Relaxed structures: Pnma SrSnO3(010) on I4/mcm Ba3TiS5(001)

2 cells of SrSnO3(010) on 1 of Ba3TiS5(001), with [101] along [100]; the film is strained by +4.2% and +4.2% in the plane and −2.5% along its normal. The learned potential PET-MAD placed the film on the substrate, for up to three pairs of terminations. DFT then relaxed up to 6 Å on each side of the interface, with the rest of the substrate held and the rest of the film rigid, and the same atoms of each slab alone.

The interface (18 Ba, 60 O, 30 S, 20 Sn, 20 Sr and 6 Ti atoms), relaxed in r2SCAN+rVV10:
154
Lattice="8.4275 0 0 0 8.4275 0 0 0 56" pbc="T T F"
S 3.976 4.101 7.542
Ba 3.47 6.873 7.819
Ba 1.348 3.05 7.93
S 2.66 0.915 9.682
S 1.265 5.568 9.723
S 7.304 2.8 9.869
S 5.559 7.115 9.933
Ti 0.041 4.239 11.11
Ba 4.325 4.189 11.133
Ti 4.16 8.4 11.116
Ba 8.389 0.002 11.422
S 5.363 1.309 12.475
S 1.359 3.022 12.476
S 7.19 5.414 12.546
S 2.994 7.146 12.556
S 0 0 14.61
Ba 2.854 1.36 14.61
Ba 7.067 2.854 14.61
S 4.214 4.214 14.61
Ba 1.36 5.574 14.61
Ba 5.574 7.067 14.61
S 5.47 1.257 16.718
S 1.257 2.957 16.718
S 7.171 5.47 16.718
S 2.957 7.171 16.718
Ba 0 0 18.077
Ti 4.214 0 18.077
Ti 0 4.214 18.077
Ba 4.214 4.214 18.077
S 2.957 1.257 19.437
S 7.171 2.957 19.437
S 1.257 5.47 19.437
S 5.47 7.171 19.437
S 0 0 21.544
Ba 5.574 1.36 21.544
Ba 1.36 2.854 21.544
S 4.214 4.214 21.544
Ba 7.067 5.574 21.544
Ba 2.854 7.067 21.544
S 3.005 1.233 23.588
S 1.274 5.424 23.611
S 7.133 3.058 23.681
S 5.44 7.107 23.659
Ba 8.373 8.422 24.75
Ba 4.226 4.111 24.787
Ti 4.205 8.398 25.043
Ti 0.003 4.288 25.096
S 5.454 1.257 26.306
S 1.307 2.912 26.331
S 2.741 7.26 26.355
S 7.47 5.741 26.467
S 4.5 3.888 28.338
Ba 2.817 1.232 28.358
Ba 1.674 5.322 28.416
O 1.879 3.229 30.339
O 2.041 7.619 30.261
O 4.282 1.09 30.543
O 0.025 5.489 30.495
Sn 4.444 3.52 30.625
Sn 8.374 3.341 30.8
Sn 8.427 7.548 30.822
Sn 4.277 7.533 30.854
O 8.357 1.191 31.04
O 6.358 7.502 31.137
O 6.412 3.381 31.156
O 4.165 5.548 31.168
Sr 2.139 1.365 32.511
Sr 6.211 1.248 32.626
O 4.086 3.045 32.565
O 0.183 3.75 32.729
O 0.383 7.193 32.742
Sr 2.193 5.433 32.763
Sr 6.52 5.484 32.762
O 3.795 7.885 32.756
O 0.249 1.246 34.363
O 4.456 5.449 34.366
O 6.352 7.74 34.368
O 2.167 3.571 34.537
Sn 4.214 3.35 34.638
O 6.355 3.171 34.738
Sn 0.063 3.319 34.672
Sn 4.23 7.545 34.678
Sn 0.032 7.575 34.676
O 4.128 1.264 34.946
O 8.248 5.458 34.972
O 2.148 7.359 35.02
Sr 2.045 1.105 36.632
Sr 6.22 1.15 36.631
O 0.444 3.112 36.63
O 4.027 3.762 36.631
Sr 6.259 5.319 36.632
Sr 2.007 5.363 36.631
O 4.658 7.326 36.63
O 8.241 7.976 36.631
O 4.021 1.253 38.309
O 6.37 3.116 38.313
O 8.235 5.466 38.309
O 2.156 7.329 38.313
Sn 0.046 3.357 38.601
Sn 4.259 3.357 38.602
Sn 0.045 7.57 38.602
Sn 4.26 7.57 38.601
O 0.285 1.245 38.895
O 2.151 3.595 38.888
O 4.499 5.459 38.895
O 6.364 7.809 38.888
Sr 2.261 1.393 40.573
Sr 6.507 1.353 40.572
O 4.492 2.952 40.572
O 8.078 3.602 40.571
Sr 2.293 5.566 40.572
Sr 6.474 5.607 40.573
O 0.279 7.166 40.572
O 3.864 7.816 40.571
O 0.282 1.247 42.25
O 2.151 3.594 42.255
O 4.495 5.461 42.25
O 6.364 7.808 42.255
Sn 0.046 3.356 42.542
Sn 4.259 3.358 42.542
Sn 0.045 7.572 42.542
Sn 4.26 7.57 42.542
O 4.023 1.252 42.836
O 6.369 3.119 42.828
O 8.236 5.466 42.836
O 2.156 7.332 42.828
Sr 2.039 1.101 44.468
Sr 6.216 1.138 44.467
O 0.46 3.119 44.511
O 4.023 3.774 44.511
Sr 6.253 5.315 44.468
Sr 2.002 5.352 44.467
O 4.674 7.332 44.511
O 8.237 7.988 44.511
O 4.002 1.256 46.16
O 6.371 3.099 46.157
O 8.215 5.47 46.16
O 2.157 7.313 46.157
Sn 0.075 3.363 46.487
Sn 4.265 3.387 46.488
Sn 0.051 7.601 46.488
Sn 4.289 7.577 46.487
O 0.338 1.255 46.749
O 2.158 3.651 46.748
O 4.552 5.469 46.749
O 6.372 7.864 46.748
Sr 2.432 1.325 48.198
Sr 6.44 1.532 48.196
Sr 6.646 5.539 48.198
Sr 2.226 5.745 48.196
O 4.432 2.97 48.439
O 8.082 3.533 48.438
O 0.218 7.184 48.439
O 3.868 7.746 48.438

The strained slab of Pnma SrSnO3(010) alone (60 O, 20 Sn and 20 Sr atoms), relaxed in r2SCAN+rVV10:
100
Lattice="8.4275 0 0 0 8.4275 0 0 0 32" pbc="T T F"
O 4.265 1.254 7.093
O 6.374 3.359 7.111
O 0.051 5.468 7.093
O 2.16 7.573 7.111
Sn 4.302 3.344 7.231
Sn 0.038 3.397 7.231
Sn 0.089 7.558 7.231
Sn 4.252 7.611 7.231
O 0.069 1.256 7.421
O 2.162 3.377 7.418
O 4.283 5.47 7.421
O 6.376 7.591 7.417
Sr 2.215 1.293 9.079
Sr 6.41 1.304 9.081
Sr 2.196 5.518 9.08
Sr 6.428 5.506 9.078
O 4.48 3.027 9.179
O 8.166 3.591 9.179
O 0.265 7.241 9.179
O 3.953 7.805 9.179
O 0.264 1.238 10.832
O 2.146 3.571 10.842
O 4.478 5.452 10.833
O 6.36 7.785 10.842
Sn 0.046 3.327 11.144
Sn 4.234 3.352 11.144
Sn 4.259 7.541 11.144
Sn 0.02 7.565 11.144
O 4.047 1.244 11.418
O 6.366 3.139 11.407
O 8.261 5.458 11.418
O 2.152 7.353 11.407
Sr 2.045 1.099 13.103
Sr 6.22 1.144 13.102
O 0.444 3.106 13.101
O 4.027 3.756 13.101
Sr 6.259 5.313 13.103
Sr 2.006 5.357 13.102
O 4.658 7.32 13.101
O 8.24 7.97 13.101
O 4.021 1.247 14.78
O 6.37 3.11 14.784
O 8.234 5.46 14.78
O 2.156 7.323 14.784
Sn 0.046 3.351 15.071
Sn 4.259 3.351 15.072
Sn 0.045 7.564 15.072
Sn 4.26 7.564 15.071
O 0.285 1.239 15.366
O 2.151 3.589 15.359
O 4.498 5.453 15.366
O 6.364 7.803 15.359
Sr 6.507 1.347 17.043
Sr 2.261 1.387 17.043
O 4.492 2.946 17.042
O 8.078 3.596 17.042
Sr 2.293 5.56 17.043
Sr 6.474 5.601 17.043
O 0.278 7.16 17.042
O 3.864 7.81 17.042
O 0.281 1.241 18.721
O 2.151 3.588 18.725
O 4.495 5.455 18.721
O 6.364 7.802 18.725
Sn 0.046 3.35 19.013
Sn 4.259 3.352 19.012
Sn 0.045 7.566 19.012
Sn 4.26 7.564 19.013
O 4.022 1.246 19.307
O 6.369 3.113 19.298
O 8.236 5.46 19.307
O 2.155 7.327 19.298
Sr 2.039 1.095 20.938
Sr 6.216 1.132 20.937
Sr 2.002 5.346 20.937
Sr 6.253 5.309 20.938
O 0.46 3.113 20.981
O 4.023 3.768 20.981
O 4.674 7.326 20.981
O 8.237 7.982 20.981
O 4.002 1.25 22.63
O 6.371 3.093 22.627
O 8.215 5.463 22.63
O 2.157 7.307 22.627
Sn 0.075 3.357 22.958
Sn 4.264 3.381 22.958
Sn 0.051 7.595 22.958
Sn 4.289 7.571 22.958
O 0.338 1.249 23.22
O 2.158 3.645 23.219
O 4.552 5.463 23.22
O 6.372 7.858 23.219
Sr 2.432 1.319 24.668
Sr 6.44 1.526 24.666
Sr 6.646 5.533 24.668
Sr 2.226 5.739 24.666
O 4.432 2.964 24.909
O 8.082 3.527 24.909
O 0.218 7.178 24.909
O 3.868 7.74 24.909

The interface (18 Ba, 60 O, 30 S, 20 Sn, 20 Sr and 6 Ti atoms), relaxed in r2SCAN+rVV10:
154
Lattice="8.4275 0 0 0 8.4275 0 0 0 56" pbc="T T F"
S 3.976 4.101 7.616
Ba 3.47 6.873 7.892
Ba 1.348 3.05 8.004
S 2.66 0.915 9.756
S 1.265 5.568 9.797
S 7.304 2.8 9.943
S 5.559 7.115 10.007
Ti 0.041 4.239 11.184
Ba 4.325 4.189 11.207
Ti 4.16 8.4 11.19
Ba 8.389 0.002 11.496
S 5.363 1.309 12.549
S 1.359 3.022 12.55
S 7.19 5.414 12.619
S 2.994 7.146 12.63
S 0 0 14.684
Ba 2.854 1.36 14.684
Ba 7.067 2.854 14.684
S 4.214 4.214 14.684
Ba 1.36 5.574 14.684
Ba 5.574 7.067 14.684
S 5.47 1.257 16.792
S 1.257 2.957 16.792
S 7.171 5.47 16.792
S 2.957 7.171 16.792
Ba 0 0 18.151
Ti 4.214 0 18.151
Ti 0 4.214 18.151
Ba 4.214 4.214 18.151
S 2.957 1.257 19.511
S 7.171 2.957 19.511
S 1.257 5.47 19.511
S 5.47 7.171 19.511
S 0 0 21.618
Ba 5.574 1.36 21.618
Ba 1.36 2.854 21.618
S 4.214 4.214 21.618
Ba 7.067 5.574 21.618
Ba 2.854 7.067 21.618
S 3.054 1.313 23.695
S 7.136 3.011 23.655
S 5.391 7.118 23.716
S 1.284 5.415 23.774
Ba 8.379 0.017 24.805
Ti 4.233 0.025 25.113
Ba 4.307 4.195 25.072
Ti 8.37 4.187 25.116
S 5.634 1.237 26.351
S 1.142 2.801 26.428
S 7.179 5.578 26.415
S 2.685 7.49 26.47
Ba 1.29 5.417 28.139
Ba 3.275 1.48 28.361
S 4.051 4.273 28.426
Sr 6.519 4.022 30.359
O 1.416 1.567 30.544
O 0.467 5.388 30.534
O 4.78 1.198 30.584
O 5.353 6.16 30.72
Sr 6.874 8.011 30.75
Sr 2.743 3.676 31.019
Sr 2.981 7.944 31.089
O 7.128 1.749 32.154
O 4.863 3.682 32.276
O 2.848 5.883 32.347
O 0.564 7.839 32.263
Sn 0.773 1.539 32.475
Sn 0.702 5.73 32.527
Sn 5.036 1.589 32.563
Sn 5.023 5.793 32.626
O 2.922 1.393 32.913
O 0.985 3.635 32.87
O 5.134 7.92 32.923
O 7.091 5.6 32.958
O 0.4 1.31 34.495
O 5.288 1.989 34.531
Sr 7.285 3.556 34.523
O 4.552 5.53 34.548
O 1.005 6.147 34.521
Sr 2.973 3.518 34.587
Sr 7.231 7.745 34.573
Sr 2.983 7.769 34.616
O 2.887 1.316 36.199
O 1.024 3.665 36.203
O 7.101 5.53 36.199
O 5.238 7.879 36.203
Sn 0.783 1.554 36.491
Sn 4.997 1.555 36.49
Sn 0.783 5.769 36.49
Sn 4.997 5.768 36.491
O 7.108 1.794 36.784
O 4.758 3.66 36.778
O 2.895 6.008 36.784
O 0.544 7.873 36.778
O 4.752 1.159 38.461
O 1.188 1.788 38.461
Sr 2.787 3.802 38.461
Sr 6.961 3.77 38.462
O 0.538 5.373 38.461
O 5.401 6.001 38.461
Sr 2.747 7.983 38.462
Sr 7.001 8.016 38.461
O 7.107 1.79 40.139
O 4.76 3.66 40.144
O 2.893 6.004 40.139
O 0.546 7.873 40.144
Sn 0.782 1.554 40.431
Sn 4.998 1.555 40.431
Sn 0.784 5.769 40.431
Sn 4.996 5.768 40.431
O 2.887 1.318 40.725
O 1.021 3.664 40.717
O 7.101 5.532 40.725
O 5.235 7.878 40.717
O 0.378 1.322 42.401
O 5.242 1.953 42.401
Sr 2.99 3.515 42.402
Sr 7.248 3.554 42.403
O 4.592 5.536 42.401
O 1.028 6.167 42.401
Sr 7.204 7.729 42.402
Sr 3.035 7.768 42.403
O 2.887 1.316 44.08
O 1.024 3.665 44.084
O 7.101 5.53 44.08
O 5.238 7.879 44.084
Sn 0.782 1.533 44.361
Sn 5.019 1.555 44.361
Sn 4.995 5.746 44.361
Sn 0.805 5.769 44.361
O 7.111 1.812 44.66
O 4.743 3.657 44.656
O 2.897 6.026 44.66
O 0.529 7.871 44.656
O 4.775 1.231 46.322
O 1.107 1.774 46.323
O 0.561 5.444 46.322
O 5.321 5.988 46.323
Sr 2.813 3.711 46.436
Sr 7.052 3.737 46.435
Sr 7.027 7.925 46.436
Sr 2.838 7.95 46.435
O 7.095 1.582 48.091
O 4.972 3.671 48.093
O 2.881 5.795 48.091
O 0.758 7.885 48.093
Sn 0.785 1.598 48.277
Sn 4.952 1.553 48.277
Sn 0.739 5.767 48.277
Sn 4.999 5.812 48.277
O 2.881 1.551 48.402
O 0.793 3.673 48.402
O 7.094 5.765 48.402
O 5.007 7.887 48.402

The strained slab of Pnma SrSnO3(010) alone (60 O, 20 Sn and 20 Sr atoms), relaxed in r2SCAN+rVV10:
100
Lattice="8.4275 0 0 0 8.4275 0 0 0 32" pbc="T T F"
O 4.809 1.154 7.1
O 1.172 1.729 7.1
O 0.596 5.367 7.1
O 5.386 5.944 7.1
Sr 2.588 3.741 7.341
Sr 7.012 3.952 7.341
Sr 6.802 7.956 7.341
Sr 2.799 8.165 7.341
O 7.083 1.854 8.786
O 4.685 3.671 8.788
O 2.87 6.068 8.787
O 0.471 7.884 8.788
Sn 0.737 1.566 9.046
Sn 4.974 1.589 9.045
Sn 0.76 5.803 9.045
Sn 4.95 5.78 9.046
O 2.871 1.309 9.382
O 1.018 3.669 9.381
O 7.085 5.522 9.381
O 5.231 7.883 9.381
O 0.354 1.324 11.029
O 5.22 1.97 11.029
O 4.568 5.538 11.029
O 1.007 6.183 11.029
Sr 2.987 3.515 11.066
Sr 7.24 3.553 11.066
Sr 7.201 7.728 11.065
Sr 3.026 7.767 11.066
O 2.873 1.319 12.701
O 1.01 3.668 12.705
O 7.087 5.533 12.701
O 5.224 7.882 12.705
Sn 0.769 1.558 12.993
Sn 4.983 1.559 12.993
Sn 0.769 5.772 12.993
Sn 4.983 5.771 12.993
O 7.094 1.797 13.287
O 4.744 3.663 13.28
O 2.881 6.011 13.287
O 0.53 7.877 13.28
O 4.737 1.163 14.963
O 1.173 1.791 14.964
Sr 2.773 3.805 14.964
Sr 6.947 3.773 14.964
O 0.524 5.377 14.963
O 5.387 6.005 14.964
Sr 2.733 7.987 14.964
Sr 6.987 8.019 14.964
O 7.093 1.794 16.642
O 4.745 3.663 16.646
O 2.879 6.008 16.642
O 0.532 7.877 16.646
Sn 0.768 1.558 16.934
Sn 4.984 1.559 16.934
Sn 0.77 5.772 16.934
Sn 4.982 5.771 16.934
O 2.873 1.321 17.228
O 1.007 3.668 17.22
O 7.087 5.535 17.228
O 5.221 7.882 17.22
O 0.364 1.325 18.904
O 5.228 1.957 18.904
Sr 2.976 3.519 18.905
Sr 7.234 3.558 18.906
O 4.578 5.539 18.904
O 1.014 6.17 18.904
Sr 7.19 7.733 18.905
Sr 3.021 7.771 18.906
O 2.873 1.319 20.583
O 1.01 3.668 20.587
O 7.087 5.533 20.583
O 5.224 7.882 20.587
Sn 0.768 1.536 20.864
Sn 5.005 1.558 20.864
Sn 4.981 5.75 20.864
Sn 0.791 5.772 20.864
O 7.097 1.815 21.162
O 4.729 3.66 21.159
O 2.883 6.029 21.162
O 0.515 7.874 21.159
O 4.761 1.234 22.825
O 1.093 1.777 22.825
O 0.547 5.448 22.825
O 5.307 5.991 22.825
Sr 2.799 3.714 22.938
Sr 7.038 3.74 22.938
Sr 7.013 7.928 22.938
Sr 2.824 7.954 22.938
O 7.081 1.585 24.593
O 4.958 3.675 24.596
O 2.867 5.799 24.593
O 0.744 7.888 24.596
Sn 0.771 1.601 24.779
Sn 4.938 1.556 24.78
Sn 0.725 5.77 24.78
Sn 4.985 5.815 24.779
O 2.866 1.555 24.904
O 0.779 3.676 24.904
O 7.08 5.769 24.904
O 4.993 7.89 24.904
